Crystal record: CsRbLi4F6 (Cmmm)

CsRbLi4F6 was derived from RbLi2Cl3 (Immm; itself a constructed crystal) by replacing 50% of the Rb by Cs in an ordered pattern, then replacing Cl by F.

Method
r2SCAN: meta-GGA DFT (our DFT code), gave the structure
HSE06: hybrid DFT (our DFT code), at the r2SCAN geometry
PBEsol: plane-wave DFT (our DFT code), relaxed for itself
PET-MAD-S 1.6: machine-learned potential, relaxed for itself

Computing times, on virtual CPUs of a shared AMD EPYC server
Method | k-points | One run
r2SCAN (our DFT code) | 4×4×4 | 32 s on 1 CPU
PBEsol (our DFT code) | 4×4×4 | 26 s on 1 CPU
TPSS (VASP) | 4×4×4 | not given
DD-RSH-CAM (VASP) | 2×2×2 | not given
HSE06 (our DFT code) | 3×3×3 | 42 s on 1 CPU
HSE06+BSE (VASP) | 3×3×3 | not given
PET-MAD-S 1.6 | n/a | under 1 s on 1 CPU
One run is the wall time to compute the 12-atom cell from scratch, at fixed geometry with those k-points, plus any analysis of its bands, orbitals and charges, which differs between methods. One run of DD-RSH-CAM (VASP) leaves out the run for its permittivity. Semilocal runs correct the energies, forces and stresses of HSE06 (our DFT code) for a coarse k-mesh, and a single run's time leaves them out. The time of a method with +BSE in its name includes its semilocal bands and screening, but not the run whose gap it borrows.

The HSE06 k-mesh is coarse, which can put its gap about 0.05 eV off.

Structure
data_CsRbLi4F6
_symmetry_space_group_name_H-M 'Cmmm'
_symmetry_Int_Tables_number 65
_cell_length_a 5.568
_cell_length_b 9.918
_cell_length_c 5.569
_cell_angle_alpha 90
_cell_angle_beta 90
_cell_angle_gamma 90
loop_
_atom_site_label
_atom_site_fract_x
_atom_site_fract_y
_atom_site_fract_z
Li1 0 0.192 0.5
Li2 0 0.3081 0
F1 0 0 0.5
F2 0 0.5 0
F3 0.25 0.25 0.2523
Cs1 0 0 0
Rb1 0 0.5 0.5

Properties
Property | r2SCAN | HSE06 | PBEsol | PET-MAD-S 1.6
Band gap (eV) | 8.03 | 9.16 | 6.97 | n/a
Formation energy (eV/atom) | −3.029 | n/a | −2.826 | −3.054
Volume per atom (Å³) | 12.81 | n/a | 12.76 | 12.82
Mean static permittivity | 9.3 | n/a | 10.1 | n/a
Bulk modulus (GPa) | n/a | n/a | 48 | 50
Harmonic-mean electron mass (m_e) | 0.566 | 0.555 | 0.552 | n/a
Mean electronic permittivity | 2.19 | n/a | 2.31 | n/a

In r2SCAN the gap is direct; the valence edge is mainly F p; the conduction edge is mainly Li s, Rb s and F s. The hybrid DD-RSH-CAM in the program VASP disagrees on the band gap, giving 12.98 eV. Excitons were added by the Bethe-Salpeter equation (HSE06+BSE, in VASP), on PBEsol bands moved rigidly to the gap of HSE06. The equation's k-mesh and limited bands can put its refractive index 5% off, or 10% near the absorption edge. HSE06's gap is often 1 to 3 eV too narrow in a wide-gap crystal, and about 1 eV in a thin film, which puts the excitons too low by as much, and an index up to 15% too high. In HSE06+BSE, the mean refractive index at 589 nm is 1.58.

Stability
At 0 K, r2SCAN finds no imaginary vibration at the zone centre.